Relaxed structures from a DFT study of these cases:
- tricarbonyl(cycloheptatriene)molybdenum adsorbed on bare Cu(111)
- the reaction Mo(cht)(CO)3 → Mo(cht)(CO)2* + CO* (Mo(cht)(CO)3 = tricarbonyl(cycloheptatriene)molybdenum) on bare Cu(111)
- the reaction Mo(cht)(CO)3 → C10H7MoO3* + H* (by C-H scission; Mo(cht)(CO)3 = tricarbonyl(cycloheptatriene)molybdenum) on bare Cu(111)

They can include metastable forms and reference structures, such as a clean host or a free molecule. Learned potentials proposed many of the starting structures, and made any amorphous part.

A slab (C10Cu64H8MoO3), relaxed in r2SCAN+rVV10 with the first 32 atoms held:
86
Lattice="10.07 0 0 -5.035 8.7209 0 0 0 27.5" pbc="T T F"
Cu 0 1.454 6
Cu 2.518 1.454 6
Cu 5.035 1.454 6
Cu 7.552 1.454 6
Cu -1.259 3.634 6
Cu 1.259 3.634 6
Cu 3.776 3.634 6
Cu 6.294 3.634 6
Cu -2.518 5.814 6
Cu 0 5.814 6
Cu 2.518 5.814 6
Cu 5.035 5.814 6
Cu -3.776 7.994 6
Cu -1.259 7.994 6
Cu 1.259 7.994 6
Cu 3.776 7.994 6
Cu 1.259 0.727 8.056
Cu 3.776 0.727 8.056
Cu 6.294 0.727 8.056
Cu 8.811 0.727 8.056
Cu 0 2.907 8.056
Cu 2.518 2.907 8.056
Cu 5.035 2.907 8.056
Cu 7.552 2.907 8.056
Cu -1.259 5.087 8.056
Cu 1.259 5.087 8.056
Cu 3.776 5.087 8.056
Cu 6.294 5.087 8.056
Cu -2.518 7.267 8.056
Cu 0 7.267 8.056
Cu 2.518 7.267 8.056
Cu 5.035 7.267 8.056
Cu 2.512 -0.001 10.096
Cu 5.029 0.002 10.075
Cu 7.546 0.018 10.129
Cu 1.246 2.192 10.088
Cu 3.762 2.183 10.08
Cu 6.303 2.164 10.127
Cu 8.789 2.17 10.114
Cu -2.519 4.369 10.085
Cu -0.001 4.389 10.113
Cu 2.509 4.383 10.115
Cu 5.027 4.363 10.084
Cu -3.777 6.55 10.084
Cu -1.245 6.541 10.122
Cu 1.257 6.535 10.114
Cu 3.753 6.542 10.112
Cu 5.01 8.715 10.109
Cu 0.002 1.452 12.112
Cu 2.495 1.456 12.131
Cu 4.995 1.459 12.096
Cu -1.26 3.642 12.08
Cu 1.242 3.617 12.128
Cu 3.781 3.612 12.092
Cu 6.294 3.644 12.091
Cu -2.539 5.817 12.119
Cu 5.061 5.817 12.09
Cu -3.791 8 12.125
Cu -1.28 8.024 12.128
Cu 1.217 8.01 12.096
Cu 2.532 5.798 12.232
Cu 3.757 7.98 12.174
Cu 7.53 1.452 12.306
Cu 0.003 5.829 12.262
H 4.91 1.678 14.26
C 2.946 5.442 14.284
C -0.504 6.171 14.289
H 9.097 1.508 14.394
H 7.176 2.882 14.445
C 8.141 1.021 14.605
C 7.026 1.81 14.567
O 3.822 4.745 14.637
O -1.599 5.925 14.64
Mo 1.419 6.763 14.554
H 4.251 7.979 14.936
C 5.667 1.399 15.019
C 3.248 8.374 15.082
C 0.367 8.713 15.491
H -0.699 8.563 15.645
C 1.125 5.337 15.836
H 5.413 2.06 15.865
C 2.564 7.821 16.202
C 1.178 8.024 16.429
O 0.961 4.48 16.591
H 3.115 7.177 16.879
H 0.725 7.517 17.275

A slab (C10Cu64H8MoO3), relaxed in r2SCAN+rVV10 with the first 32 atoms held:
86
Lattice="10.07 0 0 -5.035 8.7209 0 0 0 27.5" pbc="T T F"
Cu 0 1.454 6
Cu 2.518 1.454 6
Cu 5.035 1.454 6
Cu 7.552 1.454 6
Cu -1.259 3.634 6
Cu 1.259 3.634 6
Cu 3.776 3.634 6
Cu 6.294 3.634 6
Cu -2.518 5.814 6
Cu 0 5.814 6
Cu 2.518 5.814 6
Cu 5.035 5.814 6
Cu -3.776 7.994 6
Cu -1.259 7.994 6
Cu 1.259 7.994 6
Cu 3.776 7.994 6
Cu 1.259 0.727 8.056
Cu 3.776 0.727 8.056
Cu 6.294 0.727 8.056
Cu 8.811 0.727 8.056
Cu 0 2.907 8.056
Cu 2.518 2.907 8.056
Cu 5.035 2.907 8.056
Cu 7.552 2.907 8.056
Cu -1.259 5.087 8.056
Cu 1.259 5.087 8.056
Cu 3.776 5.087 8.056
Cu 6.294 5.087 8.056
Cu -2.518 7.267 8.056
Cu 0 7.267 8.056
Cu 2.518 7.267 8.056
Cu 5.035 7.267 8.056
Cu 2.508 0.003 10.089
Cu 5.029 0.003 10.084
Cu 7.548 0.02 10.093
Cu 10.063 0.005 10.085
Cu -1.272 2.205 10.124
Cu 1.249 2.181 10.084
Cu 3.769 2.188 10.101
Cu 6.291 2.199 10.118
Cu -0.024 4.362 10.124
Cu 2.516 4.368 10.095
Cu 5.042 4.357 10.129
Cu 7.542 4.351 10.135
Cu -3.776 6.54 10.096
Cu -1.266 6.535 10.113
Cu 1.244 6.539 10.094
Cu 3.77 6.546 10.076
Cu 0.006 1.446 12.11
Cu 2.498 1.445 12.132
Cu 5.012 1.425 12.105
Cu 1.277 3.612 12.097
Cu 3.743 3.638 12.14
Cu -2.548 5.834 12.144
Cu 0.017 5.846 12.149
Cu 2.521 5.834 12.105
Cu 5.018 5.858 12.106
Cu -3.785 8.003 12.138
Cu -1.276 8.016 12.124
Cu 1.254 8.006 12.106
Cu 3.771 8 12.106
Cu 7.546 1.457 12.151
Cu -1.256 3.639 12.262
Cu 6.261 3.625 12.263
C -1.054 4.606 13.999
C 5.579 3.601 14.124
O -0.23 5.386 14.381
H 9.511 0.783 14.531
O 4.473 3.697 14.537
H 7.271 0.116 14.564
Mo 7.54 3.369 14.811
C 7.52 0.943 15.227
C 8.871 1.343 15.212
H 0.389 2.722 15.478
C 7.073 5.134 15.524
H 5.447 1.25 15.564
C 6.434 1.558 15.901
C -0.595 2.453 15.855
O -3.253 6.144 16.016
C 6.518 2.621 16.796
C -1.208 3.318 16.758
H -0.65 4.21 17.022
H 5.578 3.081 17.081
C 7.726 2.9 17.659
H 7.996 2.031 18.27
H 7.491 3.719 18.338

A slab (C10Cu64H8MoO3), relaxed in r2SCAN+rVV10 with the first 32 atoms held:
86
Lattice="10.07 0 0 -5.035 8.7209 0 0 0 27.5" pbc="T T F"
Cu 0 1.454 6
Cu 2.518 1.454 6
Cu 5.035 1.454 6
Cu 7.552 1.454 6
Cu -1.259 3.634 6
Cu 1.259 3.634 6
Cu 3.776 3.634 6
Cu 6.294 3.634 6
Cu -2.518 5.814 6
Cu 0 5.814 6
Cu 2.518 5.814 6
Cu 5.035 5.814 6
Cu -3.776 7.994 6
Cu -1.259 7.994 6
Cu 1.259 7.994 6
Cu 3.776 7.994 6
Cu 1.259 0.727 8.056
Cu 3.776 0.727 8.056
Cu 6.294 0.727 8.056
Cu 8.811 0.727 8.056
Cu 0 2.907 8.056
Cu 2.518 2.907 8.056
Cu 5.035 2.907 8.056
Cu 7.552 2.907 8.056
Cu -1.259 5.087 8.056
Cu 1.259 5.087 8.056
Cu 3.776 5.087 8.056
Cu 6.294 5.087 8.056
Cu -2.518 7.267 8.056
Cu 0 7.267 8.056
Cu 2.518 7.267 8.056
Cu 5.035 7.267 8.056
Cu 2.509 0.001 10.095
Cu 5.024 0 10.091
Cu 7.545 0.004 10.1
Cu 10.065 0.006 10.098
Cu 1.249 2.186 10.1
Cu 3.769 2.19 10.106
Cu 6.288 2.185 10.095
Cu 8.804 2.185 10.102
Cu -0.008 4.365 10.101
Cu 2.513 4.363 10.118
Cu 5.023 4.365 10.113
Cu 7.547 4.367 10.097
Cu -1.269 6.545 10.096
Cu 1.248 6.546 10.095
Cu 3.77 6.547 10.103
Cu 6.287 6.545 10.102
Cu 2.501 1.447 12.119
Cu 5.033 1.445 12.114
Cu -0.011 1.459 12.141
Cu 7.545 1.459 12.142
Cu -1.269 3.639 12.145
Cu 1.238 3.637 12.143
Cu 6.298 3.635 12.122
Cu -2.526 5.82 12.139
Cu -0.02 5.819 12.13
Cu 2.5 5.835 12.124
Cu 5.031 5.83 12.142
Cu -3.785 8.001 12.143
Cu -1.27 7.998 12.137
Cu 1.245 8.005 12.133
Cu 3.771 8.011 12.132
Cu 3.767 3.637 12.176
H 2.279 6.25 14.174
H 3.684 2.031 14.684
H 5.637 3.351 14.728
C 3.535 3.088 14.883
C 4.705 3.878 14.919
C 2.2 3.475 15.247
C 4.832 5.251 15.32
C 2.384 6.041 15.274
H 1.512 2.644 15.373
H 5.853 5.574 15.494
C 1.748 4.728 15.624
C 3.824 6.125 15.687
H 1.829 6.843 15.761
H 0.735 4.767 16.007
H 4.151 7.067 16.113
Mo 3.665 4.067 16.995
C 3.137 2.418 17.951
C 5.349 3.876 18.01
O 2.875 1.446 18.509
C 2.904 5.176 18.473
O 6.321 3.718 18.606
O 2.442 5.847 19.28

A slab (C10Cu64H8MoO3), relaxed in r2SCAN+rVV10 with the first 32 atoms held:
86
Lattice="10.07 0 0 -5.035 8.7209 0 0 0 27.5" pbc="T T F"
Cu 0 1.454 6
Cu 2.518 1.454 6
Cu 5.035 1.454 6
Cu 7.552 1.454 6
Cu -1.259 3.634 6
Cu 1.259 3.634 6
Cu 3.776 3.634 6
Cu 6.294 3.634 6
Cu -2.518 5.814 6
Cu 0 5.814 6
Cu 2.518 5.814 6
Cu 5.035 5.814 6
Cu -3.776 7.994 6
Cu -1.259 7.994 6
Cu 1.259 7.994 6
Cu 3.776 7.994 6
Cu 1.259 0.727 8.056
Cu 3.776 0.727 8.056
Cu 6.294 0.727 8.056
Cu 8.811 0.727 8.056
Cu 0 2.907 8.056
Cu 2.518 2.907 8.056
Cu 5.035 2.907 8.056
Cu 7.552 2.907 8.056
Cu -1.259 5.087 8.056
Cu 1.259 5.087 8.056
Cu 3.776 5.087 8.056
Cu 6.294 5.087 8.056
Cu -2.518 7.267 8.056
Cu 0 7.267 8.056
Cu 2.518 7.267 8.056
Cu 5.035 7.267 8.056
Cu -0.01 0.019 10.121
Cu 2.504 0.003 10.094
Cu 5.028 0.006 10.082
Cu 7.547 0.016 10.091
Cu -1.254 2.191 10.141
Cu 1.232 2.175 10.118
Cu 3.767 2.191 10.082
Cu 6.299 2.184 10.1
Cu -2.505 4.351 10.115
Cu -0.016 4.359 10.13
Cu 2.502 4.358 10.103
Cu 5.027 4.362 10.086
Cu -1.263 6.541 10.1
Cu 1.248 6.537 10.1
Cu 3.77 6.543 10.085
Cu 6.278 6.548 10.09
Cu 2.542 1.467 12.106
Cu 5.021 1.461 12.103
Cu 1.274 3.629 12.141
Cu 3.77 3.638 12.139
Cu 6.268 3.643 12.112
Cu -2.558 5.831 12.099
Cu 2.521 5.817 12.127
Cu 5.016 5.806 12.127
Cu 0 5.854 12.146
Cu -3.773 7.979 12.131
Cu -1.259 8.015 12.111
Cu 1.246 8.007 12.106
Cu 3.74 7.972 12.104
Cu 7.538 1.461 12.154
Cu -0.009 1.432 12.263
Cu -1.27 3.648 12.264
C -0.598 4.293 14.033
C 0.293 0.826 14.125
O -0.34 5.396 14.41
H 6.469 0.527 14.536
H 5.923 2.799 14.536
O -4.098 8.649 14.549
Mo -0.92 2.388 14.819
C 7.06 1.147 15.207
C 6.727 2.517 15.214
C 0.837 2.867 15.547
H 7.121 4.578 15.517
H 3.33 8.223 15.521
C 8.135 0.505 15.874
C 7.382 3.586 15.876
O 1.836 3.149 16.044
C 9.009 1.096 16.783
C -1.634 3.473 16.78
H -0.193 0.509 17.061
H -1.143 4.399 17.062
C 8.639 2.266 17.663
H 7.748 2.054 18.265
H -0.608 2.463 18.35

A slab (C10Cu64H8MoO3), relaxed in r2SCAN+rVV10 with the first 32 atoms held:
86
Lattice="10.07 0 0 -5.035 8.7209 0 0 0 27.5" pbc="T T F"
Cu 0 1.454 6
Cu 2.518 1.454 6
Cu 5.035 1.454 6
Cu 7.552 1.454 6
Cu -1.259 3.634 6
Cu 1.259 3.634 6
Cu 3.776 3.634 6
Cu 6.294 3.634 6
Cu -2.518 5.814 6
Cu 0 5.814 6
Cu 2.518 5.814 6
Cu 5.035 5.814 6
Cu -3.776 7.994 6
Cu -1.259 7.994 6
Cu 1.259 7.994 6
Cu 3.776 7.994 6
Cu 1.259 0.727 8.056
Cu 3.776 0.727 8.056
Cu 6.294 0.727 8.056
Cu 8.811 0.727 8.056
Cu 0 2.907 8.056
Cu 2.518 2.907 8.056
Cu 5.035 2.907 8.056
Cu 7.552 2.907 8.056
Cu -1.259 5.087 8.056
Cu 1.259 5.087 8.056
Cu 3.776 5.087 8.056
Cu 6.294 5.087 8.056
Cu -2.518 7.267 8.056
Cu 0 7.267 8.056
Cu 2.518 7.267 8.056
Cu 5.035 7.267 8.056
Cu 5.038 0.005 10.134
Cu 10.061 0.003 10.087
Cu 1.254 2.199 10.096
Cu 3.782 2.168 10.103
Cu 6.277 2.173 10.104
Cu 8.804 2.189 10.099
Cu -2.514 4.366 10.091
Cu -0.008 4.379 10.125
Cu 2.507 4.386 10.105
Cu 5.022 4.369 10.082
Cu -1.248 6.536 10.104
Cu 1.252 6.539 10.131
Cu 3.754 6.538 10.117
Cu 6.281 6.551 10.082
Cu -2.515 8.718 10.093
Cu 2.499 8.719 10.096
Cu 0 1.453 12.123
Cu 2.495 1.453 12.112
Cu 7.547 1.453 12.107
Cu -1.296 3.611 12.136
Cu 1.273 3.627 12.135
Cu 3.777 3.615 12.08
Cu 6.276 3.649 12.08
Cu -2.559 5.834 12.092
Cu 5.05 5.817 12.117
Cu -3.79 8.005 12.123
Cu -1.285 7.984 12.137
Cu 3.782 8.023 12.111
Cu 5.027 1.442 12.231
Cu -0.038 5.827 12.221
Cu 2.533 5.814 12.247
Cu 1.26 7.982 12.18
C -0.25 5.014 14.172
H 7.101 1.808 14.302
C 3.122 5.85 14.293
H 3.252 0.201 14.376
H 4.783 2.242 14.406
O -1.088 4.197 14.379
C 6.454 0.985 14.632
C 5.109 1.217 14.596
O 4.239 5.653 14.599
Mo 1.181 6.348 14.608
H 3.222 8.653 15
C 4.066 0.288 15.116
C 2.15 8.579 15.162
C -0.597 7.629 15.6
C 1.498 4.872 15.826
H -1.491 7.031 15.764
H 3.584 0.794 15.969
C 1.78 7.771 16.274
O 1.699 3.976 16.525
C 0.447 7.348 16.515
H 2.566 7.419 16.932
H 0.275 6.678 17.35

A slab (C10Cu64H8MoO3), relaxed in r2SCAN+rVV10 with the first 32 atoms held:
86
Lattice="10.07 0 0 -5.035 8.7209 0 0 0 27.5" pbc="T T F"
Cu 0 1.454 6
Cu 2.518 1.454 6
Cu 5.035 1.454 6
Cu 7.552 1.454 6
Cu -1.259 3.634 6
Cu 1.259 3.634 6
Cu 3.776 3.634 6
Cu 6.294 3.634 6
Cu -2.518 5.814 6
Cu 0 5.814 6
Cu 2.518 5.814 6
Cu 5.035 5.814 6
Cu -3.776 7.994 6
Cu -1.259 7.994 6
Cu 1.259 7.994 6
Cu 3.776 7.994 6
Cu 1.259 0.727 8.056
Cu 3.776 0.727 8.056
Cu 6.294 0.727 8.056
Cu 8.811 0.727 8.056
Cu 0 2.907 8.056
Cu 2.518 2.907 8.056
Cu 5.035 2.907 8.056
Cu 7.552 2.907 8.056
Cu -1.259 5.087 8.056
Cu 1.259 5.087 8.056
Cu 3.776 5.087 8.056
Cu 6.294 5.087 8.056
Cu -2.518 7.267 8.056
Cu 0 7.267 8.056
Cu 2.518 7.267 8.056
Cu 5.035 7.267 8.056
Cu 2.51 0.004 10.095
Cu 5.025 0.004 10.097
Cu 7.543 0.006 10.091
Cu 10.064 0.006 10.093
Cu 1.251 2.184 10.097
Cu 3.768 2.187 10.109
Cu 6.284 2.186 10.099
Cu 8.804 2.185 10.096
Cu -0.01 4.368 10.107
Cu 2.512 4.365 10.111
Cu 5.025 4.362 10.108
Cu 7.544 4.365 10.1
Cu -1.265 6.544 10.108
Cu 1.248 6.543 10.11
Cu 3.768 6.543 10.095
Cu 6.286 6.545 10.094
Cu -0.011 1.457 12.134
Cu 2.503 1.453 12.136
Cu 5.03 1.454 12.137
Cu 7.543 1.46 12.132
Cu -1.273 3.634 12.136
Cu 1.245 3.632 12.128
Cu 6.288 3.637 12.138
Cu -2.535 5.82 12.136
Cu 2.513 5.828 12.142
Cu 5.03 5.825 12.131
Cu -3.786 8 12.13
Cu -1.271 8.005 12.136
Cu 1.25 8.008 12.131
Cu 3.766 8.001 12.112
Cu 3.768 3.636 12.162
Cu -0.013 5.819 12.16
H 8.055 0.259 14.582
H 5.033 7.806 14.588
O 3.726 3.7 14.894
O 0.093 5.819 14.879
C 3.418 4.698 15.399
C 1.11 6.045 15.388
C 4.506 7.831 15.541
C 3.297 8.536 15.538
H 6.371 0.245 16.258
Mo 2.821 6.333 16.312
H 5.844 6.339 16.273
C 5.059 7.022 16.585
C 2.315 8.621 16.577
C 2.144 5.186 17.767
C 4.601 6.936 17.885
C 2.46 8.183 17.878
H 5.041 6.167 18.51
H 1.572 8.188 18.498
H 9.381 0.242 18.585
C 3.794 8.015 18.567
O 1.772 4.554 18.657
H 3.621 7.723 19.602

A slab (C10Cu64H8MoO3), relaxed in r2SCAN+rVV10 with the first 32 atoms held:
86
Lattice="10.07 0 0 -5.035 8.7209 0 0 0 27.5" pbc="T T F"
Cu 0 1.454 6
Cu 2.518 1.454 6
Cu 5.035 1.454 6
Cu 7.552 1.454 6
Cu -1.259 3.634 6
Cu 1.259 3.634 6
Cu 3.776 3.634 6
Cu 6.294 3.634 6
Cu -2.518 5.814 6
Cu 0 5.814 6
Cu 2.518 5.814 6
Cu 5.035 5.814 6
Cu -3.776 7.994 6
Cu -1.259 7.994 6
Cu 1.259 7.994 6
Cu 3.776 7.994 6
Cu 1.259 0.727 8.056
Cu 3.776 0.727 8.056
Cu 6.294 0.727 8.056
Cu 8.811 0.727 8.056
Cu 0 2.907 8.056
Cu 2.518 2.907 8.056
Cu 5.035 2.907 8.056
Cu 7.552 2.907 8.056
Cu -1.259 5.087 8.056
Cu 1.259 5.087 8.056
Cu 3.776 5.087 8.056
Cu 6.294 5.087 8.056
Cu -2.518 7.267 8.056
Cu 0 7.267 8.056
Cu 2.518 7.267 8.056
Cu 5.035 7.267 8.056
Cu 5.026 0.001 10.087
Cu 1.245 2.175 10.085
Cu 3.768 2.202 10.107
Cu 6.291 2.183 10.083
Cu 8.804 2.181 10.088
Cu -2.52 4.391 10.119
Cu -0.003 4.373 10.102
Cu 2.51 4.369 10.099
Cu 5.029 4.37 10.096
Cu -1.263 6.544 10.123
Cu 1.257 6.535 10.129
Cu 3.773 6.542 10.086
Cu -2.52 8.719 10.082
Cu 2.49 8.708 10.114
Cu 5.036 8.712 10.094
Cu 6.294 6.525 10.15
Cu -0.015 1.441 12.127
Cu 2.502 1.46 12.105
Cu 5.028 1.479 12.098
Cu 7.541 1.452 12.116
Cu -1.275 3.599 12.097
Cu 1.252 3.591 12.109
Cu 6.299 3.625 12.11
Cu -3.79 8.009 12.146
Cu -1.276 8.046 12.129
Cu 3.76 8.018 12.123
Cu 3.772 3.633 12.199
Cu 0.015 5.783 12.188
Cu 2.519 5.834 12.17
Cu 5.028 5.828 12.194
Cu 1.209 7.998 12.207
Cu -2.495 5.845 12.292
C 3.752 5.075 13.589
C 0.1 5.16 14.429
Mo -0.936 6.816 14.445
H 6.645 0.27 14.52
C -2.466 5.572 14.541
H 2.656 1.139 14.564
H 4.901 1.862 14.608
O 0.668 4.175 14.715
O 3.709 5.112 14.759
O 6.811 4.815 14.948
C 3.339 0.528 15.15
C 0.741 8.712 15.112
C 4.734 1.052 15.328
H 1.765 6.983 15.759
C 0.838 7.544 15.838
H -3.328 8.082 15.789
C -2.252 8.215 15.863
H 4.846 1.495 16.328
C -0.188 6.91 16.609
C -1.567 7.201 16.61
H 0.11 6.026 17.16
H -2.194 6.516 17.168

A slab (C10Cu64H8MoO3), relaxed in r2SCAN+rVV10 with the first 32 atoms held:
86
Lattice="10.07 0 0 -5.035 8.7209 0 0 0 27.5" pbc="T T F"
Cu 0 1.454 6
Cu 2.518 1.454 6
Cu 5.035 1.454 6
Cu 7.552 1.454 6
Cu -1.259 3.634 6
Cu 1.259 3.634 6
Cu 3.776 3.634 6
Cu 6.294 3.634 6
Cu -2.518 5.814 6
Cu 0 5.814 6
Cu 2.518 5.814 6
Cu 5.035 5.814 6
Cu -3.776 7.994 6
Cu -1.259 7.994 6
Cu 1.259 7.994 6
Cu 3.776 7.994 6
Cu 1.259 0.727 8.056
Cu 3.776 0.727 8.056
Cu 6.294 0.727 8.056
Cu 8.811 0.727 8.056
Cu 0 2.907 8.056
Cu 2.518 2.907 8.056
Cu 5.035 2.907 8.056
Cu 7.552 2.907 8.056
Cu -1.259 5.087 8.056
Cu 1.259 5.087 8.056
Cu 3.776 5.087 8.056
Cu 6.294 5.087 8.056
Cu -2.518 7.267 8.056
Cu 0 7.267 8.056
Cu 2.518 7.267 8.056
Cu 5.035 7.267 8.056
Cu 1.251 2.199 10.101
Cu 3.783 2.189 10.113
Cu 6.274 2.171 10.094
Cu 8.8 2.184 10.078
Cu 0.006 4.37 10.114
Cu 2.507 4.355 10.088
Cu 5.016 4.382 10.123
Cu 7.548 4.362 10.082
Cu -1.247 6.543 10.125
Cu 6.273 6.531 10.102
Cu 1.236 6.555 10.107
Cu 3.791 6.553 10.134
Cu -2.523 8.716 10.092
Cu 0.008 8.718 10.075
Cu 2.51 8.698 10.146
Cu 5.008 8.715 10.096
Cu 2.507 1.449 12.094
Cu -0.026 1.465 12.066
Cu 7.546 1.48 12.115
Cu -1.286 3.626 12.106
Cu 6.289 3.614 12.112
Cu -2.526 5.802 12.078
Cu 2.504 5.816 12.059
Cu -3.782 8.002 12.086
Cu -1.274 8.031 12.144
Cu 5.029 1.457 12.181
Cu 1.262 3.621 12.216
Cu 3.761 3.636 12.163
Cu -0.01 5.802 12.223
Cu 1.233 7.99 12.237
Cu 5.03 5.778 12.256
Cu 3.738 8.012 12.262
H 4.987 0.044 13.131
H -4.194 7.864 14.207
C 1.146 3.171 14.327
C -0.455 5.847 14.326
C 4.946 7.286 14.259
H 8.912 0.395 14.431
H 6.119 5.51 14.397
C 5.093 5.877 14.393
C 3.755 8.033 14.416
Mo 1.392 5.137 14.48
O 0.98 2.048 14.645
O -1.526 6.228 14.641
H 4.539 3.96 15.112
C 4.19 4.988 15.064
C 2.554 7.602 15.086
H 1.797 8.377 15.17
C 3.162 5.311 15.965
C 2.418 6.539 15.994
C 0.465 4.589 16.103
H 2.994 4.604 16.768
H 1.742 6.698 16.825
O -0.134 4.233 17.019

A slab (C10Cu64H8MoO3), relaxed in r2SCAN+rVV10 with the first 32 atoms held:
86
Lattice="10.07 0 0 -5.035 8.7209 0 0 0 27.5" pbc="T T F"
Cu 0 1.454 6
Cu 2.518 1.454 6
Cu 5.035 1.454 6
Cu 7.553 1.454 6
Cu -1.259 3.634 6
Cu 1.259 3.634 6
Cu 3.776 3.634 6
Cu 6.294 3.634 6
Cu -2.517 5.814 6
Cu 0 5.814 6
Cu 2.517 5.814 6
Cu 5.035 5.814 6
Cu -3.776 7.994 6
Cu -1.259 7.994 6
Cu 1.259 7.994 6
Cu 3.776 7.994 6
Cu 1.259 0.727 8.055
Cu 3.776 0.727 8.055
Cu 6.294 0.727 8.055
Cu 8.811 0.727 8.055
Cu 0 2.907 8.055
Cu 2.517 2.907 8.055
Cu 5.035 2.907 8.055
Cu 7.552 2.907 8.055
Cu -1.259 5.087 8.055
Cu 1.259 5.087 8.055
Cu 3.776 5.087 8.055
Cu 6.294 5.087 8.055
Cu -2.518 7.267 8.055
Cu 0 7.267 8.055
Cu 2.518 7.267 8.055
Cu 5.035 7.267 8.055
Cu 0 0.008 10.085
Cu 2.506 0.008 10.085
Cu 5.027 0.023 10.103
Cu 7.548 0.022 10.104
Cu 6.289 2.135 10.115
Cu 1.253 2.197 10.076
Cu 3.797 2.184 10.133
Cu 8.78 2.185 10.129
Cu -2.52 4.377 10.084
Cu -0.015 4.36 10.095
Cu 2.522 4.36 10.095
Cu 5.025 4.377 10.082
Cu -1.286 6.542 10.123
Cu 1.253 6.549 10.077
Cu 3.792 6.543 10.124
Cu 6.288 6.532 10.123
Cu 6.285 3.574 12
Cu 0.023 1.481 12.108
Cu 2.479 1.48 12.11
Cu 1.251 3.65 12.129
Cu 0.012 5.818 12.099
Cu 2.489 5.819 12.099
Cu -3.785 8.018 12.12
Cu -1.278 8.031 12.089
Cu 1.249 7.994 12.073
Cu 3.778 8.033 12.091
Cu -1.273 3.653 12.152
Cu 3.774 3.655 12.152
Cu -2.52 5.819 12.247
Cu 5.023 5.82 12.244
Cu 5 1.462 12.329
Cu 7.57 1.462 12.326
H 4.136 0.028 14.312
H 8.457 0.04 14.309
C 5.004 0.689 14.312
C 7.585 0.696 14.31
H 1.264 7.697 14.277
Mo 6.283 4.685 14.356
C -2.198 5.863 14.381
C 4.693 5.862 14.376
C 1.261 8.718 14.687
O -1.28 6.476 14.789
O 3.774 6.478 14.779
C 4.704 1.95 14.862
C 7.876 1.959 14.86
H -1.143 2.242 14.886
H 3.652 2.227 14.89
C 5.572 2.791 15.603
C 7.005 2.795 15.602
H 1.262 8.579 15.781
C 6.278 5.532 16.121
H 5.074 3.318 16.41
H 7.501 3.324 16.408
O 6.275 6.112 17.117
